Relaxed surfaces of MgB6H5 (Imma)

Miller indices refer to the conventional cell with roughly a = 8.8 Å, b = 18.4 Å, c = 12.2 Å. A slab's termination, or an adsorbate's site, needn't be the most stable one. Unless it was free, the lattice is the bulk crystal's, which may come from another functional.

A (011) slab (48 B, 40 H and 8 Mg atoms), relaxed in r2SCAN:
96
Lattice="8.8303 0 0 4.4152 11.0347 0 0 0 32.5563" pbc="T T F"
Mg 8.83 7.643 7.219
H 8.83 9.772 7.159
B 8.83 9.777 8.378
H 7.335 7.671 8.667
H 10.326 7.671 8.667
H 6.367 10.557 8.77
H 11.294 10.557 8.77
H 4.415 1.304 8.867
B 4.415 0.184 9.339
B 7.94 8.536 9.284
B 9.721 8.536 9.284
B 7.365 10.199 9.304
B 10.296 10.199 9.304
H 4.415 8.28 9.414
B 4.415 8.273 10.604
B 8.83 8.162 10.77
B 7.349 9.19 10.814
B 10.311 9.19 10.814
B 7.938 10.856 10.834
B 9.723 10.856 10.834
Mg 4.415 2.057 10.863
H 2.911 6.149 10.945
H 5.919 6.149 10.945
H 4.415 10.831 11.13
H 8.83 7.064 11.228
H 2.912 0.712 11.4
H 5.918 0.712 11.4
Mg 4.415 4.803 11.478
B 3.523 7.038 11.512
B 5.307 7.038 11.512
B 5.896 8.704 11.538
B 11.765 8.704 11.538
B 4.415 9.731 11.585
B 8.83 9.623 11.747
H 8.83 9.621 12.937
B 4.415 6.671 13.007
B 5.88 7.69 13.044
B 11.78 7.69 13.044
B 5.307 9.355 13.071
B 12.354 9.355 13.071
H 4.415 5.55 13.476
H 6.878 7.332 13.578
H 10.782 7.332 13.578
H 5.919 10.215 13.681
H 11.742 10.215 13.681
B 4.415 8.109 13.974
Mg 4.415 10.228 15.127
H 4.415 8.097 15.189
Mg 8.83 0.806 17.429
H 8.83 2.938 17.368
B 8.83 2.926 18.582
H 1.504 0.819 18.876
H 7.326 0.819 18.876
H 2.463 3.703 18.979
H 6.367 3.703 18.979
H 8.83 5.484 19.08
B 0.892 1.68 19.485
B 7.938 1.68 19.485
B 1.465 3.344 19.512
B 7.365 3.344 19.512
B 8.83 4.364 19.549
H 4.415 1.413 19.619
B 4.415 1.411 20.809
B 8.83 1.304 20.972
B 1.48 2.331 21.019
B 7.35 2.331 21.019
B 7.938 3.997 21.044
B 9.722 3.997 21.044
Mg 8.83 6.232 21.078
H 7.327 10.322 21.156
H 10.334 10.322 21.156
H 4.415 3.971 21.328
H 8.83 0.204 21.426
H 7.326 4.886 21.611
H 10.334 4.886 21.611
B 3.523 0.178 21.722
B 5.308 0.178 21.722
B 2.934 1.845 21.742
B 5.896 1.845 21.742
Mg 8.83 8.978 21.693
B 4.415 2.872 21.786
B 8.83 2.762 21.953
H 8.83 2.755 23.143
B 8.83 10.85 23.218
B 2.95 0.836 23.252
B 5.881 0.836 23.252
B 3.525 2.498 23.273
B 5.306 2.498 23.273
H 8.83 9.731 23.689
H 1.952 0.478 23.786
H 6.879 0.478 23.786
H 2.919 3.364 23.89
H 5.911 3.364 23.89
B 4.415 1.257 24.179
Mg 4.415 3.392 25.337
H 4.415 1.263 25.397

A (001) slab (48 B, 40 H and 8 Mg atoms), relaxed in r2SCAN:
96
Lattice="8.8303 0 0 0 18.3325 0 0 0 28.0728" pbc="T T F"
H 0 3.014 7.187
H 0 6.152 7.187
H 2.465 4.583 8.077
H 6.365 4.583 8.077
B 0 3.718 8.187
B 0 5.448 8.187
Mg 0 1.3 8.432
Mg 0 7.866 8.432
B 1.466 4.583 8.718
B 7.364 4.583 8.718
H 1.506 2.135 9.584
H 7.324 2.135 9.584
B 0.892 3.193 9.628
B 7.939 3.193 9.628
B 0.892 5.974 9.628
B 7.939 5.974 9.628
H 1.506 7.031 9.584
H 7.324 7.031 9.584
H 4.415 3.045 9.889
H 4.415 6.121 9.889
B 1.483 4.583 10.542
B 7.348 4.583 10.542
B 4.415 3.704 10.879
B 4.415 5.462 10.879
B 0 3.705 11.076
B 0 5.461 11.076
B 2.935 4.583 11.413
B 5.895 4.583 11.413
H 0 3.037 12.061
H 0 6.129 12.061
H 2.911 2.133 12.346
H 5.919 2.133 12.346
B 3.523 3.187 12.322
B 5.307 3.187 12.322
B 3.523 5.979 12.322
B 5.307 5.979 12.322
H 2.911 7.033 12.346
H 5.919 7.033 12.346
B 2.95 4.583 13.229
B 5.88 4.583 13.229
H 4.415 12.213 13.292
H 4.415 15.285 13.292
Mg 4.415 1.312 13.535
Mg 4.415 7.854 13.535
B 4.415 3.717 13.767
B 4.415 5.45 13.767
H 1.952 4.583 13.871
H 6.879 4.583 13.871
H 1.952 13.749 14.201
H 6.879 13.749 14.201
B 4.415 12.883 14.305
B 4.415 14.616 14.305
Mg 4.415 10.479 14.538
Mg 4.415 17.02 14.538
H 4.415 3.047 14.781
H 4.415 6.119 14.781
B 2.95 13.749 14.844
B 5.88 13.749 14.844
H 2.911 11.3 15.727
H 5.919 11.3 15.727
H 2.911 16.199 15.727
H 5.919 16.199 15.727
B 3.523 12.353 15.751
B 5.307 12.353 15.751
B 3.523 15.146 15.751
B 5.307 15.146 15.751
H 0 12.203 16.012
H 0 15.296 16.012
B 2.935 13.749 16.66
B 5.895 13.749 16.66
B 0 12.872 16.997
B 0 14.627 16.997
B 4.415 12.871 17.194
B 4.415 14.628 17.194
B 1.483 13.749 17.53
B 7.348 13.749 17.53
H 4.415 12.211 18.184
H 4.415 15.288 18.184
B 0.892 12.359 18.445
B 7.939 12.359 18.445
B 0.892 15.14 18.445
B 7.939 15.14 18.445
H 1.506 11.301 18.488
H 7.324 11.301 18.488
H 1.506 16.198 18.488
H 7.324 16.198 18.488
B 1.466 13.749 19.354
B 7.364 13.749 19.354
Mg 0 10.466 19.64
Mg 0 17.033 19.64
B 0 12.885 19.886
B 0 14.614 19.886
H 2.465 13.749 19.996
H 6.365 13.749 19.996
H 0 12.18 20.886
H 0 15.318 20.886

A (013) slab (72 B, 60 H and 12 Mg atoms), relaxed in r2SCAN:
144
Lattice="8.8303 0 0 4.4152 28.1767 0 0 0 30.4097" pbc="T T F"
H 4.415 13.391 7.169
H 4.415 16.432 7.849
Mg 4.415 11.437 8.001
B 4.415 13.848 8.302
H 6.88 14.716 8.385
H 10.781 14.716 8.385
B 4.415 15.537 8.679
B 2.949 14.576 9.011
B 5.881 14.576 9.011
H 2.915 11.992 9.326
H 5.916 11.992 9.326
Mg 4.415 17.846 9.433
B 3.524 13.019 9.594
B 5.307 13.019 9.594
H 8.83 12.822 9.815
B 3.524 15.737 10.201
B 5.307 15.737 10.201
H 2.915 16.78 10.396
H 5.916 16.78 10.396
H 8.83 15.823 10.486
B 2.933 14.179 10.787
B 5.897 14.179 10.787
B 8.83 13.249 10.925
B 4.415 13.206 11.117
H 8.83 3.112 11.162
B 8.83 14.964 11.309
B 4.415 14.92 11.5
B 7.35 13.99 11.638
B 10.31 13.99 11.638
H 8.83 6.124 11.822
H 4.415 12.343 11.938
Mg 8.83 1.15 11.99
H 7.326 11.395 12.016
H 10.335 11.395 12.016
B 7.938 12.429 12.221
B 9.722 12.429 12.221
B 8.83 3.559 12.295
H 2.464 4.428 12.378
H 6.367 4.428 12.378
H 4.415 15.352 12.61
B 8.83 5.252 12.667
B 7.938 15.154 12.83
B 9.722 15.154 12.83
B 1.465 4.288 13.005
B 7.365 4.288 13.005
Mg 8.83 10.333 12.996
H 7.326 16.177 13.085
H 10.335 16.177 13.085
H 1.496 1.701 13.329
H 7.334 1.701 13.329
Mg 8.83 7.55 13.412
B 7.365 13.594 13.411
B 10.295 13.594 13.411
B 0.891 2.732 13.59
B 7.94 2.732 13.59
B 8.83 12.63 13.747
H 4.415 2.537 13.81
H 2.463 13.453 14.038
H 6.367 13.453 14.038
B 8.83 14.322 14.125
B 0.892 5.456 14.193
B 7.938 5.456 14.193
H 1.504 6.491 14.397
H 7.327 6.491 14.397
Mg 8.83 16.72 14.425
H 4.415 5.541 14.473
H 8.83 11.756 14.59
B 1.481 3.897 14.779
B 7.35 3.897 14.779
B 4.415 2.967 14.919
B 8.83 2.923 15.111
H 8.83 21.029 15.149
B 4.415 4.684 15.299
H 8.83 14.754 15.261
B 8.83 4.639 15.491
B 2.934 3.71 15.631
B 5.896 3.71 15.631
H 8.83 24.027 15.82
H 8.83 2.065 15.936
H 2.911 1.115 16.013
H 5.919 1.115 16.013
Mg 8.83 19.063 15.985
B 3.523 2.15 16.217
B 5.308 2.15 16.217
B 8.83 21.461 16.285
H 6.367 22.33 16.372
H 11.294 22.33 16.372
H 8.83 5.069 16.6
B 8.83 23.153 16.663
B 3.525 4.875 16.82
B 5.306 4.875 16.82
Mg 4.415 0.056 16.998
B 7.365 22.189 16.999
B 10.295 22.189 16.999
H 2.919 5.905 17.081
H 5.911 5.905 17.081
H 7.326 19.606 17.324
H 10.335 19.606 17.324
B 2.95 3.318 17.405
B 5.88 3.318 17.405
Mg 8.83 25.45 17.414
B 7.938 20.629 17.579
B 9.722 20.629 17.579
B 4.415 2.354 17.742
H 4.415 20.431 17.8
H 1.952 3.179 18.032
H 6.879 3.179 18.032
B 4.415 4.047 18.115
B 7.938 23.354 18.189
B 9.722 23.354 18.189
Mg 4.415 6.456 18.42
H 7.326 24.388 18.394
H 10.335 24.388 18.394
H 4.415 23.44 18.472
H 4.415 1.482 18.588
B 7.35 21.793 18.771
B 10.31 21.793 18.771
B 4.415 20.863 18.909
B 8.83 20.819 19.101
H 4.415 4.494 19.248
B 4.415 22.577 19.292
B 8.83 22.534 19.484
B 5.897 21.603 19.622
B 11.764 21.603 19.622
H 8.83 19.96 19.924
H 5.916 19.003 20.014
H 11.745 19.003 20.014
B 3.524 20.046 20.209
B 5.307 20.046 20.209
H 8.83 22.961 20.595
B 5.307 22.764 20.816
B 12.354 22.764 20.816
Mg 4.415 17.937 20.977
H 5.916 23.79 21.083
H 11.745 23.79 21.083
B 5.881 21.207 21.399
B 11.78 21.207 21.399
B 4.415 20.246 21.731
H 6.88 21.067 22.025
H 10.781 21.067 22.025
B 4.415 21.935 22.108
Mg 4.415 24.346 22.408
H 4.415 19.351 22.561
H 4.415 22.392 23.24

A (031) slab (48 B, 40 H and 8 Mg atoms), relaxed in r2SCAN:
96
Lattice="8.8303 0 0 4.4152 20.5843 0 0 0 27.9317" pbc="T T F"
Mg 8.83 2.928 7.163
H 8.83 4.817 8.157
H 1.497 2.247 8.435
H 7.333 2.247 8.435
B 8.83 4.222 9.22
H 4.415 2.439 9.387
B 0.89 2.696 9.397
B 7.94 2.696 9.397
Mg 8.83 19.001 9.37
H 7.323 20.399 9.631
H 10.338 20.399 9.631
H 2.464 4.706 9.947
H 6.367 4.706 9.947
B 1.465 4.132 10.235
B 7.365 4.132 10.235
H 8.83 0.456 10.361
B 4.415 1.833 10.412
B 8.83 1.637 10.505
B 3.523 0.305 10.569
B 5.307 0.305 10.569
B 8.83 5.002 10.768
H 8.83 6.209 10.911
B 1.48 2.509 11.051
B 7.35 2.509 11.051
B 2.933 1.727 11.434
B 5.898 1.727 11.434
H 8.83 18.607 11.45
B 8.83 19.812 11.66
B 0.892 3.949 11.89
B 7.938 3.949 11.89
B 4.415 2.585 11.998
B 8.83 2.426 12.076
B 2.949 0.079 12.214
B 5.881 0.079 12.214
H 4.415 3.762 12.178
H 6.365 20.083 12.489
H 11.296 20.083 12.489
Mg 4.415 12.624 12.63
H 1.504 4.445 12.821
H 7.326 4.445 12.821
Mg 8.83 5.877 13.021
B 3.523 1.495 13.082
B 5.307 1.495 13.082
H 8.83 1.837 13.11
B 8.83 20.552 13.222
H 4.415 14.475 13.645
H 2.909 11.932 13.875
H 5.921 11.932 13.875
H 2.909 1.908 14.057
H 5.921 1.908 14.057
H 8.83 19.95 14.287
B 4.415 13.872 14.71
H 8.83 12.003 14.822
Mg 8.83 7.963 14.911
B 3.523 12.344 14.85
B 5.307 12.344 14.85
H 7.326 9.395 15.11
H 10.334 9.395 15.11
Mg 4.415 1.216 15.302
H 6.88 14.341 15.443
H 10.78 14.341 15.443
B 5.881 13.761 15.718
B 11.779 13.761 15.718
H 4.415 10.078 15.753
B 4.415 11.255 15.933
B 8.83 11.414 15.856
B 7.938 9.891 16.041
B 9.723 9.891 16.041
B 4.415 14.612 16.272
B 2.933 12.113 16.498
B 5.898 12.113 16.498
H 4.415 15.818 16.482
B 7.35 11.331 16.881
B 10.31 11.331 16.881
H 8.83 7.631 17.02
B 8.83 8.838 17.164
B 8.83 12.203 17.427
B 3.523 13.535 17.363
B 5.307 13.535 17.363
B 4.415 12.007 17.52
H 8.83 13.384 17.57
B 7.365 9.708 17.697
B 10.296 9.708 17.697
H 2.464 9.134 17.985
H 6.367 9.134 17.985
H 5.923 14.026 18.3
H 11.738 14.026 18.3
B 7.94 11.144 18.535
B 9.721 11.144 18.535
H 4.415 11.401 18.545
Mg 4.415 15.424 18.562
B 8.83 9.618 18.711
H 7.333 11.593 19.497
H 10.328 11.593 19.497
H 8.83 9.023 19.775
Mg 8.83 10.911 20.769

A (031) slab (48 B, 40 H and 8 Mg atoms), relaxed in r2SCAN:
96
Lattice="8.8303 0 0 4.4152 20.5843 0 0 0 27.9317" pbc="T T F"
Mg 8.83 2.952 7.147
H 8.83 4.835 8.146
H 1.497 2.264 8.418
H 7.334 2.264 8.418
B 8.83 4.238 9.208
H 4.415 2.42 9.368
B 0.891 2.711 9.382
B 7.94 2.711 9.382
Mg 8.83 18.966 9.432
H 7.33 20.386 9.651
H 10.331 20.386 9.651
H 2.464 4.721 9.934
H 6.367 4.721 9.934
B 1.465 4.146 10.222
B 7.365 4.146 10.222
H 8.83 0.469 10.343
B 4.415 1.83 10.402
B 8.83 1.65 10.488
B 3.524 0.306 10.585
B 5.306 0.306 10.585
B 8.83 5.016 10.756
H 8.83 6.222 10.902
B 1.48 2.522 11.036
B 7.35 2.522 11.036
B 2.934 1.742 11.426
B 5.897 1.742 11.426
H 8.83 18.625 11.526
B 8.83 19.834 11.698
B 0.892 3.96 11.877
B 7.938 3.96 11.877
B 4.415 2.612 11.975
B 8.83 2.437 12.06
H 4.415 3.792 12.129
B 2.949 0.112 12.236
B 5.881 0.112 12.236
H 6.366 20.122 12.522
H 11.295 20.122 12.522
Mg 4.415 12.542 12.623
H 1.504 4.454 12.809
H 7.326 4.454 12.809
Mg 8.83 5.884 13.013
B 3.524 1.545 13.079
B 5.307 1.545 13.079
H 8.83 1.847 13.094
B 4.415 0.019 13.248
H 4.415 14.414 13.617
H 2.915 11.856 13.886
H 5.915 11.856 13.886
H 2.915 1.984 14.046
H 5.915 1.984 14.046
H 8.83 20.011 14.315
B 4.415 13.82 14.684
H 8.83 11.992 14.838
Mg 8.83 7.955 14.919
B 3.524 12.294 14.853
B 5.307 12.294 14.853
H 7.326 9.385 15.123
H 10.334 9.385 15.123
Mg 4.415 1.298 15.308
H 6.88 14.302 15.41
H 10.781 14.302 15.41
B 2.949 13.727 15.696
B 5.881 13.727 15.696
H 4.415 10.048 15.803
B 8.83 11.402 15.871
B 4.415 11.228 15.957
B 7.938 9.879 16.055
B 9.723 9.879 16.055
B 4.415 14.59 16.233
H 4.415 15.799 16.406
B 2.934 12.098 16.506
B 5.897 12.098 16.506
B 7.35 11.318 16.896
B 10.311 11.318 16.896
H 8.83 7.618 17.03
B 8.83 8.824 17.175
B 3.524 13.534 17.347
B 5.306 13.534 17.347
B 8.83 12.189 17.443
B 4.415 12.01 17.53
H 8.83 13.371 17.588
B 7.365 9.694 17.71
B 10.296 9.694 17.71
H 2.464 9.119 17.997
H 6.367 9.119 17.997
H 5.916 14.038 18.28
H 11.745 14.038 18.28
B 7.94 11.129 18.55
B 9.721 11.129 18.55
Mg 4.415 15.458 18.5
H 4.415 11.42 18.564
B 8.83 9.602 18.724
H 7.334 11.576 19.514
H 10.327 11.576 19.514
H 8.83 9.005 19.786
Mg 8.83 10.888 20.785
